Relaxed point defects in YF3 (Pnma)

Each is one defect in a periodic cell, named by the atoms that it adds and removes. Nearby atoms may have rearranged, and its site needn't be the most stable one. Unless it was free, the lattice is the bulk crystal's, which may come from another functional.

Ca in place of one Y atom (CaF144Y47, charge -1), relaxed in r2SCAN:
192
Lattice="0 -13.7245 0 12.7558 -6.8623 0 0 -6.8623 13.1237" pbc="T T T"
Ca 0.855 -12.009 0.222
Y 7.212 -12.009 0.282
Y 0.831 -5.147 0.277
Y 7.225 -5.147 0.273
F 3.349 -15.458 0.385
F 9.699 -15.435 0.381
F 3.348 -8.56 0.384
F 9.699 -8.583 0.381
F 11.655 -20.184 0.522
F 11.654 -17.558 0.522
F 5.35 -13.307 0.531
F 11.696 -13.29 0.528
F 5.349 -10.711 0.531
F 11.696 -10.728 0.528
F 5.328 -6.425 0.526
F 5.328 -3.867 0.526
F 8.515 -17.588 1.659
F 2.159 -13.317 1.686
F 8.512 -13.291 1.664
F 2.159 -10.701 1.685
F 8.511 -10.726 1.665
F 2.135 -6.428 1.666
F 8.516 -6.429 1.659
F 2.135 -3.865 1.666
F 6.527 -15.45 1.801
F 0.134 -8.561 1.824
F 6.527 -8.567 1.801
F 0.134 -1.732 1.825
Y 10.442 -18.871 1.89
Y 3.989 -12.009 1.879
Y 10.404 -12.009 1.912
Y 4.023 -5.147 1.915
Y 2.354 -15.422 2.453
Y 8.735 -15.445 2.455
Y 2.354 -8.596 2.453
Y 8.735 -8.572 2.455
F 6.233 -12.009 2.575
F 12.613 -12.008 2.577
F 6.236 -5.147 2.575
F 12.544 -18.87 2.667
F 4.247 -16.727 2.715
F 10.614 -16.711 2.731
F 4.266 -14.165 2.717
F 10.616 -14.151 2.718
F 4.266 -9.852 2.717
F 10.616 -9.866 2.718
F 4.246 -7.291 2.715
F 10.614 -7.306 2.731
F 7.434 -14.16 3.848
F 7.434 -9.856 3.848
F 7.435 -16.723 3.851
F 1.056 -14.168 3.87
F 1.056 -9.85 3.87
F 1.062 -7.292 3.858
F 7.435 -7.293 3.851
F 1.062 -3.002 3.858
F 9.428 -18.87 3.994
F 3.054 -12.009 4.005
F 9.426 -12.008 3.989
F 3.052 -5.147 3.995
Y 5.542 -15.441 4.1
Y 11.922 -15.439 4.102
Y 5.542 -8.576 4.1
Y 11.922 -8.579 4.102
Y 7.222 -18.871 4.641
Y 0.835 -12.009 4.637
Y 7.213 -12.009 4.635
Y 0.841 -5.146 4.651
F 3.338 -15.441 4.767
F 9.706 -15.436 4.765
F 3.337 -8.576 4.767
F 9.706 -8.582 4.765
F 11.701 -20.168 4.926
F 5.328 -17.59 4.903
F 11.701 -17.575 4.926
F 5.331 -13.295 4.908
F 11.702 -13.289 4.898
F 5.331 -10.722 4.909
F 11.702 -10.729 4.899
F 5.328 -6.427 4.903
F 8.51 -20.154 6.038
F 2.139 -17.589 6.043
F 8.51 -17.589 6.039
F 2.136 -13.294 6.044
F 8.507 -13.291 6.033
F 2.136 -10.724 6.045
F 8.507 -10.727 6.034
F 2.138 -6.428 6.042
F 0.142 -15.447 6.183
F 6.518 -15.442 6.178
F 0.143 -8.571 6.183
F 6.518 -8.574 6.178
Y 4.028 -18.871 6.297
Y 10.406 -18.871 6.288
Y 4.025 -12.009 6.284
Y 10.402 -12.009 6.287
Y 2.352 -15.441 6.837
Y 8.727 -15.439 6.832
Y 2.352 -8.576 6.837
Y 8.727 -8.579 6.832
F 6.235 -12.009 6.949
F 12.614 -12.009 6.944
F 6.239 -18.872 6.951
F 12.615 -18.871 6.953
F 10.614 -21.019 7.091
F 4.247 -16.723 7.089
F 10.614 -16.724 7.091
F 4.246 -14.158 7.088
F 10.614 -14.162 7.073
F 4.246 -9.859 7.087
F 10.614 -9.856 7.073
F 4.247 -7.294 7.09
F 7.431 -21.018 8.224
F 1.057 -16.723 8.229
F 7.431 -16.724 8.224
F 1.055 -14.155 8.223
F 7.429 -14.158 8.219
F 1.055 -9.862 8.223
F 7.428 -9.86 8.219
F 1.057 -7.294 8.229
F 3.046 -18.871 8.366
F 9.421 -18.871 8.363
F 3.05 -12.009 8.362
F 9.416 -12.009 8.352
Y 11.917 -22.301 8.471
Y 5.539 -15.442 8.482
Y 11.917 -15.442 8.471
Y 5.539 -8.576 8.482
Y 0.827 -18.871 9.046
Y 7.213 -18.871 9.026
Y 0.838 -12.009 9.02
Y 7.217 -12.009 9.021
F 9.703 -22.299 9.127
F 3.332 -15.438 9.131
F 9.703 -15.443 9.127
F 3.332 -8.581 9.131
F 11.677 -24.442 9.233
F 11.677 -13.3 9.233
F 5.327 -20.155 9.277
F 11.698 -20.15 9.27
F 5.326 -17.589 9.277
F 11.698 -17.591 9.271
F 5.325 -13.292 9.273
F 5.325 -10.728 9.272
F 2.148 -20.158 10.417
F 8.516 -20.153 10.41
F 2.148 -17.585 10.417
F 8.516 -17.589 10.41
F 2.138 -13.288 10.407
F 8.51 -13.296 10.402
F 2.138 -10.73 10.408
F 8.51 -10.722 10.402
F 6.528 -22.304 10.545
F 0.142 -15.429 10.53
F 6.528 -15.438 10.546
F 0.142 -8.589 10.531
Y 4.027 -18.872 10.688
Y 10.407 -18.871 10.67
Y 4.028 -12.009 10.666
Y 10.417 -12.009 10.663
F 12.598 -25.734 11.217
Y 8.737 -22.302 11.209
Y 2.348 -15.438 11.219
Y 8.737 -15.44 11.209
Y 2.349 -8.58 11.219
F 6.248 -18.871 11.323
F 12.615 -18.871 11.315
F 6.239 -12.009 11.319
F 10.621 -23.576 11.438
F 10.621 -14.166 11.439
F 4.257 -21.036 11.456
F 10.624 -21.018 11.46
F 4.257 -16.707 11.456
F 10.624 -16.724 11.46
F 4.25 -14.15 11.46
F 4.251 -9.868 11.459
F 7.435 -23.586 12.594
F 7.44 -21.02 12.596
F 1.058 -16.657 12.592
F 7.44 -16.722 12.595
F 7.435 -14.156 12.594
F 1.054 -14.131 12.594
F 1.054 -9.886 12.594
F 1.059 -7.361 12.593
F 9.423 -18.871 12.74
F 3.05 -12.009 12.741
F 9.406 -12.009 12.713
Y 5.547 -22.306 12.849
F 3.17 -18.871 12.762
Y 5.547 -15.436 12.85
Y 11.929 -22.324 12.86
Y 11.929 -15.418 12.861

K in place of one Y atom (F72KY23), loosely relaxed in r2SCAN:
96
Lattice="6.3779 -6.8623 4.3746 -6.3779 -6.8623 -4.3746 6.3779 0 -8.7491" pbc="T T T"
F 2.27 -6.505 -11.339
Y 2.304 -8.571 -10.69
F 1.011 -7.317 -9.263
F 3.052 -5.14 -9.129
Y 5.439 -8.594 -8.992
Y 5.531 -1.765 -9.005
Y 0.814 -5.166 -8.496
F 3.261 -8.541 -8.393
F 5.101 -10.653 -8.259
F 5.289 -6.457 -8.226
F 5.299 -3.901 -8.211
F -1.059 -6.458 -8.145
F 2.12 -10.749 -7.093
F 8.607 -10.646 -7.088
F 8.426 -6.475 -7.115
F 2.131 -6.442 -7.108
F 2.11 -3.879 -7.093
F 8.398 -3.906 -7.113
F 6.526 -8.639 -7.004
Y 4.049 -12.031 -6.871
F 0.12 -8.577 -6.918
F 6.459 -1.749 -6.917
Y 3.992 -5.161 -6.843
Y 2.349 -8.576 -6.318
Y 8.725 -8.622 -6.277
Y 2.338 -1.736 -6.333
F 6.184 -5.172 -6.165
F -0.107 -5.146 -6.151
F 4.252 -7.314 -6.063
F 6.07 -12.039 -6.025
F 4.196 -9.853 -5.995
F -2.161 -7.325 -6.017
F 4.208 -3.02 -6.022
F 4.188 -0.475 -5.999
F 1.045 -9.858 -4.918
F 7.403 -9.885 -4.915
F 1.116 -7.266 -4.926
F 7.396 -7.317 -4.928
F 1.09 -2.985 -4.905
F 7.406 -3.01 -4.891
F 3.118 -12.075 -4.796
F 3.063 -5.163 -4.755
F 9.317 -5.187 -4.844
Y -0.795 -8.493 -4.657
F -3.049 -5.129 -4.705
Y 5.536 -8.606 -4.649
Y 5.513 -1.711 -4.638
Y 1.015 -12.018 -4.242
Y 7.183 -5.156 -4.124
Y 0.864 -5.128 -4.1
F -3.008 -8.643 -3.981
F 9.647 -8.636 -4.038
F 3.358 -8.497 -3.977
F 11.434 -6.575 -3.892
F -0.992 -6.416 -3.875
F 3.351 -1.729 -3.908
F 5.32 -10.712 -3.785
F 5.312 -6.441 -3.834
F 5.31 -3.857 -3.82
F -0.975 -3.827 -3.82
F -0.964 -10.754 -3.669
F 2.302 -10.676 -2.822
F 0.269 -8.458 -2.691
F 2.169 -6.397 -2.67
F 8.489 -6.438 -2.739
F 2.193 -3.867 -2.71
F 2.067 -13.219 -2.629
F 6.517 -8.56 -2.572
F 0.188 -1.732 -2.602
Y -2.365 -5.156 -2.502
Y 4.046 -5.145 -2.467
Y 4.073 -12.007 -2.386
F 0.015 -10.746 -1.992
Y 2.43 -8.517 -1.96
Y 2.355 -1.751 -1.867
F -0.129 -5.204 -1.826
F 6.234 -5.153 -1.78
F -2.28 -9.91 -1.686
F -2.04 -7.364 -1.699
F -2.072 -2.994 -1.678
F 4.292 -9.802 -1.63
F 4.304 -7.225 -1.573
F 4.318 -3.082 -1.528
F 0.99 -9.942 -0.723
F 1.031 -3.135 -0.577
F 1.024 -7.398 -0.527
F 7.471 -7.301 -0.537
F 1.049 -0.692 -0.485
F 3.097 -5.179 -0.322
Y 5.572 -8.567 -0.222
Y 0.771 -5.202 0.234
K 0.805 -12.143 0.283
F 3.299 -8.555 0.352
F 5.511 -6.331 0.732
Y 3.849 -5.193 1.883
F 4.218 -7.306 2.634

K in place of one Y atom (F72KY23, charge -1, atomic moments summing to 0.9 μB), relaxed in r2SCAN:
96
Lattice="6.3779 -6.8623 4.3746 -6.3779 -6.8623 -4.3746 6.3779 0 -8.7491" pbc="T T T"
F 2.28 -6.497 -11.383
Y 2.383 -8.57 -10.653
F 1.042 -7.286 -9.272
F 3.066 -5.144 -9.096
Y 5.545 -8.579 -8.99
Y 5.545 -1.707 -8.991
Y 0.826 -5.143 -8.471
F 3.287 -8.54 -8.386
F 5.098 -10.609 -8.191
F -1.052 -6.453 -8.167
F 5.317 -6.426 -8.192
F 5.317 -3.861 -8.191
F 2.149 -10.721 -7.108
F 2.126 -6.427 -7.084
F 8.498 -6.445 -7.118
F 2.126 -3.86 -7.084
F 8.5 -3.842 -7.116
F 8.659 -10.655 -7.005
F 0.141 -8.592 -6.945
F 6.508 -8.558 -6.908
F 6.509 -1.726 -6.908
Y 4.042 -12.005 -6.83
Y 4.016 -5.143 -6.838
Y 2.354 -8.582 -6.298
Y 8.76 -8.582 -6.278
Y 2.353 -1.707 -6.298
F -0.136 -5.144 -6.166
F 6.233 -5.144 -6.169
F 6.091 -12.006 -6.008
F 4.216 -9.847 -5.979
F -2.141 -7.294 -6.017
F 4.233 -7.295 -6.04
F 4.232 -2.993 -6.038
F 4.215 -0.44 -5.978
F 1.074 -9.873 -4.911
F 7.419 -9.864 -4.897
F 1.078 -7.298 -4.928
F 7.435 -7.294 -4.897
F 9.356 -5.144 -4.854
F 1.077 -2.991 -4.928
F 7.435 -2.993 -4.899
F 3.062 -5.143 -4.773
F 3.042 -12.006 -4.742
Y -0.825 -8.58 -4.671
F -2.984 -5.144 -4.69
Y 5.542 -8.572 -4.65
Y 5.543 -1.717 -4.649
Y 0.825 -12.005 -4.089
Y 0.859 -5.144 -4.119
Y 7.224 -5.143 -4.11
F -1.104 -10.711 -3.96
F -3.021 -8.611 -3.993
F 3.33 -8.57 -3.984
F 9.665 -8.61 -4.01
F 3.331 -1.719 -3.983
F 5.323 -6.424 -3.865
F 5.323 -3.864 -3.865
F 5.325 -10.699 -3.792
F -0.977 -6.454 -3.814
F 11.476 -6.538 -3.817
F -0.98 -3.835 -3.816
F 2.135 -13.286 -2.677
F 2.133 -10.727 -2.674
F 2.152 -6.418 -2.745
F 8.526 -6.428 -2.732
F 2.151 -3.869 -2.743
F 0.178 -8.597 -2.649
F 6.519 -8.559 -2.572
F 0.176 -1.696 -2.648
Y 4.021 -12.006 -2.467
Y 4.04 -5.144 -2.464
Y -2.329 -5.144 -2.444
F -0.213 -12.007 -2.069
Y 2.342 -8.557 -1.919
Y 2.342 -1.731 -1.917
F -0.125 -5.141 -1.799
F 6.252 -5.144 -1.83
F -2.111 -9.863 -1.699
F 4.245 -7.298 -1.709
F 4.246 -2.99 -1.709
F 4.235 -9.856 -1.643
F -2.037 -7.318 -1.646
F -2.037 -2.97 -1.645
F 1.028 -7.207 -0.587
F 1.031 -3.076 -0.582
F 1.062 -9.649 -0.508
F 7.451 -7.278 -0.536
F 1.058 -0.632 -0.516
F 3.034 -5.144 -0.406
Y 5.552 -8.572 -0.297
K 0.838 -12.007 0.2
Y 0.818 -5.142 0.282
F 3.361 -8.539 0.387
F 5.274 -6.44 0.414
Y 4.007 -5.143 1.859
F 4.265 -7.286 2.675

K in place of one Y atom (F144KY47, charge -2), relaxed in r2SCAN:
192
Lattice="0 -13.7245 0 12.7558 -6.8623 0 0 -6.8623 13.1237" pbc="T T T"
K 0.862 -12.008 0.212
Y 7.231 -12.009 0.283
Y 0.832 -5.146 0.299
Y 7.233 -5.146 0.281
F 3.382 -15.489 0.411
F 9.673 -15.411 0.372
F 9.673 -8.607 0.373
F 3.382 -8.528 0.411
F 11.486 -17.471 0.54
F 11.689 -13.291 0.544
F 11.689 -10.726 0.544
F 11.485 -6.546 0.54
F 5.34 -6.422 0.541
F 5.34 -3.869 0.542
F 5.416 -13.33 0.578
F 5.416 -10.687 0.578
F 8.527 -17.591 1.66
F 8.518 -13.29 1.674
F 8.517 -10.727 1.675
F 2.143 -6.427 1.686
F 8.528 -6.425 1.659
F 2.143 -3.867 1.687
F 6.557 -15.482 1.807
F 2.277 -13.366 1.798
F 2.278 -10.65 1.797
F 6.557 -8.534 1.807
Y 10.458 -18.871 1.895
Y 4.022 -12.009 1.896
Y 10.408 -12.008 1.926
F 0.134 -8.548 1.861
Y 4.029 -5.146 1.926
F 0.134 -1.745 1.861
Y 8.746 -15.451 2.458
Y 2.378 -15.423 2.48
Y 2.378 -8.595 2.48
Y 8.746 -8.566 2.458
F 6.26 -12.009 2.604
F 12.618 -12.008 2.592
F 6.244 -5.146 2.596
F 4.26 -16.744 2.746
F 10.618 -14.149 2.731
F 10.618 -9.868 2.731
F 4.26 -7.273 2.746
F 12.487 -18.871 2.761
F 10.598 -16.708 2.789
F 4.345 -14.192 2.754
F 4.346 -9.825 2.753
F 10.598 -7.31 2.79
F 7.453 -16.729 3.868
F 1.061 -14.179 3.91
F 7.448 -14.169 3.857
F 1.061 -9.84 3.908
F 7.447 -9.847 3.857
F 1.077 -7.286 3.887
F 7.453 -7.287 3.868
F 1.076 -3.007 3.887
F 9.438 -18.871 4.021
F 9.434 -12.009 4.009
F 3.064 -5.147 4.02
Y 5.561 -15.449 4.12
Y 11.93 -15.441 4.113
F 3.095 -12.008 4.067
Y 5.561 -8.568 4.12
Y 11.93 -8.577 4.113
Y 0.846 -12.009 4.649
Y 7.217 -12.009 4.646
Y 7.235 -18.871 4.652
Y 0.85 -5.146 4.666
F 3.351 -15.442 4.791
F 9.709 -15.426 4.79
F 3.351 -8.574 4.791
F 9.708 -8.593 4.79
F 5.343 -17.593 4.929
F 5.356 -13.301 4.941
F 11.707 -13.288 4.901
F 5.356 -10.716 4.942
F 11.707 -10.73 4.901
F 5.343 -6.424 4.929
F 11.717 -20.178 4.973
F 11.717 -17.565 4.972
F 8.502 -13.288 6.044
F 8.502 -10.73 6.045
F 8.508 -20.153 6.057
F 2.149 -17.588 6.06
F 8.508 -17.59 6.058
F 2.136 -13.297 6.071
F 2.136 -10.721 6.07
F 2.149 -6.429 6.06
F 0.143 -15.462 6.209
F 6.523 -15.452 6.195
F 0.143 -8.557 6.208
F 6.522 -8.565 6.195
Y 4.032 -18.871 6.319
Y 10.412 -18.872 6.295
Y 4.027 -12.009 6.288
Y 10.41 -12.009 6.297
Y 8.729 -15.441 6.843
Y 8.729 -8.577 6.843
Y 2.356 -15.441 6.856
F 12.63 -12.009 6.933
Y 2.356 -8.576 6.856
F 6.24 -18.872 6.973
F 12.62 -18.871 6.978
F 6.233 -12.01 6.971
F 10.612 -21.015 7.105
F 4.255 -16.725 7.103
F 10.612 -16.729 7.105
F 4.252 -14.16 7.102
F 10.609 -14.172 7.051
F 4.253 -9.856 7.101
F 10.609 -9.846 7.051
F 4.254 -7.292 7.104
F 7.427 -21.015 8.236
F 1.066 -16.729 8.247
F 7.426 -16.727 8.236
F 1.056 -14.155 8.232
F 7.419 -14.16 8.22
F 1.056 -9.863 8.232
F 7.418 -9.858 8.22
F 1.065 -7.29 8.246
F 9.392 -12.009 8.339
F 3.036 -18.871 8.377
F 9.418 -18.871 8.368
F 3.055 -12.009 8.367
Y 11.918 -22.305 8.474
Y 5.538 -15.445 8.5
Y 11.918 -15.438 8.474
Y 5.538 -8.573 8.5
Y 7.209 -18.871 9.045
Y 0.837 -12.009 9.036
Y 7.207 -12.009 9.027
F 9.693 -22.296 9.115
Y 0.817 -18.872 9.061
F 3.331 -15.44 9.135
F 9.692 -15.447 9.115
F 3.33 -8.58 9.134
F 11.637 -24.437 9.163
F 11.636 -13.306 9.162
F 5.322 -20.153 9.294
F 11.695 -20.15 9.267
F 5.322 -17.591 9.294
F 11.695 -17.592 9.268
F 5.321 -13.293 9.284
F 5.321 -10.726 9.283
F 2.15 -20.159 10.45
F 8.523 -20.154 10.41
F 8.523 -17.588 10.41
F 2.154 -13.289 10.403
F 8.502 -13.303 10.384
F 2.154 -10.73 10.404
F 8.501 -10.714 10.384
F 6.536 -22.306 10.549
F 2.149 -17.585 10.452
F 0.149 -15.421 10.511
F 6.535 -15.436 10.549
F 0.149 -8.597 10.512
Y 10.401 -12.008 10.635
Y 4.025 -18.872 10.725
Y 10.416 -18.871 10.674
Y 4.031 -12.009 10.682
F 12.54 -25.734 11.055
Y 8.748 -22.304 11.213
Y 2.349 -15.426 11.236
Y 8.748 -15.437 11.213
Y 2.349 -8.593 11.236
F 6.261 -18.871 11.328
F 12.609 -18.871 11.311
F 6.244 -12.009 11.325
F 10.626 -23.56 11.399
F 10.626 -14.18 11.399
F 4.271 -21.057 11.467
F 10.632 -21.012 11.461
F 4.271 -16.686 11.467
F 10.632 -16.729 11.461
F 4.263 -14.141 11.47
F 4.263 -9.877 11.469
F 7.435 -23.591 12.588
F 7.455 -21.022 12.585
F 7.455 -16.72 12.585
F 1.072 -16.501 12.627
F 7.436 -14.151 12.589
F 1.05 -14.067 12.578
F 1.05 -9.95 12.579
F 1.073 -7.516 12.627
F 9.431 -18.871 12.744
F 9.361 -12.007 12.659
F 3.396 -18.872 12.801
F 3.064 -12.008 12.758
Y 5.56 -22.306 12.867
Y 11.923 -22.321 12.876
Y 5.56 -15.436 12.867
Y 11.923 -15.42 12.876

Pd in place of one Y atom (F72PdY23, charge -1, atomic moments summing to 2 μB), loosely relaxed in r2SCAN:
96
Lattice="6.3779 -6.8623 4.3746 -6.3779 -6.8623 -4.3746 6.3779 0 -8.7491" pbc="T T T"
F 2.196 -6.487 -11.406
Y 2.344 -8.557 -10.675
F 1.052 -7.314 -9.232
F 3.052 -5.151 -9.107
Y 5.533 -8.586 -9.002
Y 5.543 -1.67 -9.003
Y 0.831 -5.153 -8.47
F 3.336 -8.579 -8.353
F 5.382 -10.767 -8.269
F -1.05 -6.459 -8.154
F 5.322 -6.429 -8.202
F 5.315 -3.857 -8.209
F 8.494 -10.753 -7.101
F 2.164 -10.732 -7.09
F 2.137 -6.437 -7.069
F 8.499 -6.435 -7.112
F 2.126 -3.864 -7.074
F 8.51 -3.863 -7.102
Y 4.102 -12.024 -6.867
F 0.144 -8.597 -6.926
F 6.513 -8.564 -6.939
F 6.494 -1.74 -6.902
Y 4.02 -5.14 -6.834
Y 2.363 -8.59 -6.29
Y 8.729 -8.606 -6.307
Y 2.354 -1.713 -6.292
F -0.147 -5.145 -6.152
F 6.23 -5.141 -6.164
F 4.268 -9.843 -6.056
F 6.096 -12.028 -5.973
F -2.142 -7.3 -6.017
F 4.242 -7.287 -6.026
F 4.229 -3.004 -6.02
F 4.216 -0.446 -5.977
F 1.068 -9.867 -4.9
F 7.433 -9.863 -4.902
F -5.333 -7.329 -4.874
F 1.065 -7.297 -4.895
F 7.441 -7.297 -4.91
F 1.049 -2.995 -4.902
F 7.442 -3.001 -4.886
F -3.255 -5.17 -4.769
F 3.044 -5.136 -4.752
F 9.396 -5.137 -4.809
F 3.063 -11.993 -4.749
Y -0.833 -8.579 -4.653
Y 5.556 -8.581 -4.657
Y 5.539 -1.718 -4.638
Y 0.845 -12.012 -4.105
Y 0.816 -5.135 -4.085
Y 7.234 -5.146 -4.099
F -3.031 -8.607 -3.987
F 3.336 -8.581 -4.003
F 9.684 -8.599 -3.988
F 3.326 -1.733 -3.958
F -1.06 -10.726 -3.869
F 5.33 -6.426 -3.851
F 5.327 -10.695 -3.794
F 11.564 -6.512 -3.838
F -1.047 -6.441 -3.839
F -1.065 -3.858 -3.847
F 5.33 -3.865 -3.848
F 2.145 -13.29 -2.72
F 2.128 -10.716 -2.694
F 2.143 -6.415 -2.726
F 8.532 -6.43 -2.723
F 2.128 -3.859 -2.705
F 0.162 -8.593 -2.602
F 6.523 -8.563 -2.574
F 0.145 -1.708 -2.594
Y 4.026 -12.006 -2.466
Y -2.409 -5.167 -2.476
Y 4.03 -5.13 -2.465
F -0.127 -12.038 -1.903
Y 2.363 -8.542 -1.942
Y 2.333 -1.696 -1.878
F -0.154 -5.14 -1.811
F 6.244 -5.14 -1.81
F -2.136 -9.866 -1.663
F 4.23 -9.843 -1.656
F 4.25 -7.283 -1.681
F -2.149 -3.004 -1.658
F 4.241 -2.998 -1.667
F -2.086 -7.315 -1.643
F 1.033 -7.26 -0.562
F 1.097 -9.734 -0.516
F 7.436 -7.29 -0.533
F 1.041 -3.008 -0.527
F 3.042 -5.145 -0.399
Y 5.538 -8.578 -0.27
Pd 0.968 -11.802 -0.024
Y 0.819 -5.135 0.264
F 3.336 -8.559 0.377
F 5.31 -6.428 0.489
Y 4.02 -5.153 1.907
F 4.225 -7.309 2.674

Pd in place of one Y atom (F72PdY23, charge +1), loosely relaxed in r2SCAN:
96
Lattice="6.3779 -6.8623 4.3746 -6.3779 -6.8623 -4.3746 6.3779 0 -8.7491" pbc="T T T"
F 1.921 -6.128 -11.666
Y 2.329 -8.628 -10.683
F 1.079 -7.246 -9.391
F 3.071 -5.129 -9.084
Y 5.462 -8.622 -8.97
Y 5.553 -1.771 -9.02
Y 0.838 -5.112 -8.494
F 5.656 -13.006 -8.372
F 3.256 -8.531 -8.395
F 5.308 -6.445 -8.281
F 5.007 -10.574 -8.206
F -1.038 -6.46 -8.226
F 5.357 -3.891 -8.241
F 2.118 -10.719 -7.098
F 8.534 -6.451 -7.108
F 2.096 -6.418 -7.077
F 2.139 -3.858 -7.061
F 8.484 -3.894 -7.115
F 8.712 -10.638 -6.966
F 0.142 -8.566 -6.989
F 6.536 -1.703 -7.003
F 6.498 -8.58 -6.917
Y 4.069 -11.934 -6.839
Y 4.025 -5.16 -6.828
Y 2.323 -8.56 -6.304
Y 8.738 -8.585 -6.278
Y 2.357 -1.708 -6.327
F -0.172 -5.157 -6.168
F 6.246 -5.182 -6.208
F 4.323 -0.43 -6.182
F 4.229 -7.293 -6.063
F 4.267 -2.997 -6.07
F 6.076 -11.926 -5.994
F -2.151 -7.298 -6.026
F 4.163 -9.83 -5.948
F 1.029 -9.847 -4.916
F 7.452 -9.824 -4.854
F -5.212 -7.351 -4.861
F 1.009 -7.312 -4.863
F 7.453 -7.288 -4.889
F -3.485 -5.109 -4.919
F 1.065 -2.996 -4.882
F 7.423 -3.003 -4.938
F 3.093 -12.027 -4.752
F 3.039 -5.181 -4.751
F 9.404 -5.185 -4.81
Y 5.544 -8.57 -4.662
Y 5.566 -1.705 -4.689
Y -0.86 -8.583 -4.595
Y 0.877 -12.01 -4.2
Y 0.823 -5.162 -4.122
Y 7.221 -5.152 -4.114
F 3.363 -1.691 -4.06
F -3.068 -8.566 -3.983
F 9.75 -8.579 -4.007
F 3.332 -8.519 -3.938
F 5.325 -6.43 -3.869
F 5.316 -3.861 -3.867
F -1.009 -10.761 -3.793
F 5.333 -10.683 -3.8
F -1.111 -6.422 -3.817
F -1.066 -3.879 -3.839
F 2.136 -13.311 -2.734
F 2.126 -10.708 -2.742
F 2.102 -6.445 -2.661
F 8.535 -6.407 -2.702
F 2.158 -3.886 -2.74
Y 4.048 -12.012 -2.566
F 6.515 -8.566 -2.556
F 0.188 -1.673 -2.558
F 0.132 -8.674 -2.453
Y 4.03 -5.176 -2.489
Y -2.327 -5.078 -2.36
Y 2.408 -1.776 -2.023
Y 2.384 -8.594 -1.914
F 0.045 -12.021 -1.81
F -0.106 -5.168 -1.798
F 6.228 -5.159 -1.824
F -2.17 -9.856 -1.723
F -2.3 -7.254 -1.699
F 4.259 -7.299 -1.651
F -1.995 -2.948 -1.66
F 4.228 -9.898 -1.63
F 4.265 -3.022 -1.639
F 1.081 -2.986 -0.556
F 1.058 -7.476 -0.45
F 7.451 -7.301 -0.541
F 3.065 -5.166 -0.38
Y 5.555 -8.588 -0.275
Pd 1.035 -12.313 -0.164
F 0.958 -10.353 -0.212
Y 0.841 -5.205 0.26
F 3.346 -8.572 0.378
F 5.372 -6.424 0.575
Y 3.991 -5.155 1.889
F 4.292 -7.251 2.779

Pd in place of one Y atom (F72PdY23, charge +3, atomic moments summing to 1.9 μB), loosely relaxed in r2SCAN:
96
Lattice="6.3779 -6.8623 4.3746 -6.3779 -6.8623 -4.3746 6.3779 0 -8.7491" pbc="T T T"
F 1.934 -5.602 -11.575
Y 2.349 -8.686 -10.645
F 1.121 -7.271 -9.377
F 3.038 -5.163 -9.17
Y 5.516 -8.493 -9.05
Y 5.553 -1.777 -9.02
F 5.685 -12.904 -8.377
F 3.309 -8.563 -8.403
F 5.32 -6.381 -8.35
Y 0.892 -5.195 -8.375
F 5.333 -3.886 -8.335
F 5.078 -10.541 -8.187
F -1.019 -6.495 -8.208
F 2.095 -10.735 -7.108
F 2.183 -6.437 -7.066
F 8.578 -6.396 -7.078
F 2.183 -3.861 -7.098
F 8.553 -3.894 -7.078
F 0.163 -8.572 -6.985
F 6.58 -8.428 -7
F 6.56 -1.692 -7.012
Y 3.932 -12.014 -6.866
Y 4.08 -5.155 -6.806
F 6.42 -10.578 -6.723
Y 2.347 -8.583 -6.3
Y 2.363 -1.727 -6.291
Y 8.763 -8.416 -6.24
F -0.117 -5.173 -6.192
F 6.283 -5.17 -6.244
F 4.306 -0.44 -6.203
F 4.299 -7.33 -6.098
F 4.305 -2.995 -6.104
F -2.143 -7.273 -5.995
F 6.012 -12.274 -5.934
F 4.145 -9.897 -5.949
F 7.569 -9.934 -5.018
F 1.065 -9.859 -4.909
F 1.051 -7.316 -4.882
F 7.42 -7.302 -4.868
F -3.44 -5.041 -4.899
F 1.058 -3.009 -4.89
F 7.419 -3.028 -4.931
F 3.103 -12.075 -4.766
F 3.069 -5.168 -4.779
F -5.143 -7.272 -4.732
F 9.464 -5.199 -4.741
Y 5.564 -1.723 -4.68
Y -0.825 -8.585 -4.628
Y 5.52 -8.589 -4.632
Y 0.895 -12.027 -4.204
Y 0.886 -5.168 -4.135
Y 7.18 -5.153 -4.103
F 3.366 -1.697 -4.055
F 3.359 -8.535 -3.952
F 9.733 -8.536 -4.02
F 5.414 -10.735 -3.865
F -3.027 -8.556 -3.93
F 5.304 -6.446 -3.861
F 5.305 -3.869 -3.872
F -0.98 -10.748 -3.787
F -1.052 -6.43 -3.801
F -1.048 -3.887 -3.804
F 2.145 -13.312 -2.705
F 2.153 -10.717 -2.739
F 2.15 -6.45 -2.694
F 8.471 -6.43 -2.682
F 2.171 -3.871 -2.734
Y 4.065 -12.02 -2.575
F 6.551 -8.607 -2.602
Y 4.037 -5.17 -2.459
F 0.134 -1.698 -2.464
F 0.147 -8.647 -2.443
Y -2.163 -5.151 -2.319
Y 2.42 -1.755 -1.997
Y 2.408 -8.595 -1.933
F 0.086 -12.034 -1.821
F -0.027 -5.159 -1.798
F 6.235 -5.161 -1.826
F 4.28 -9.9 -1.656
F -2.275 -7.285 -1.714
F -2.299 -3.016 -1.706
F -2.093 -9.893 -1.632
F 4.26 -7.318 -1.601
F 4.271 -3.004 -1.633
F 1.114 -7.388 -0.483
F 7.438 -7.336 -0.512
F 1.115 -2.956 -0.509
F 3.102 -5.147 -0.363
Pd 1.066 -12.227 -0.168
F 1.052 -10.259 -0.202
Y 5.553 -8.599 -0.247
Y 0.906 -5.152 0.266
F 3.288 -8.688 0.428
F 5.377 -6.437 0.594
Y 4.062 -5.14 1.9
F 4.326 -7.248 2.795
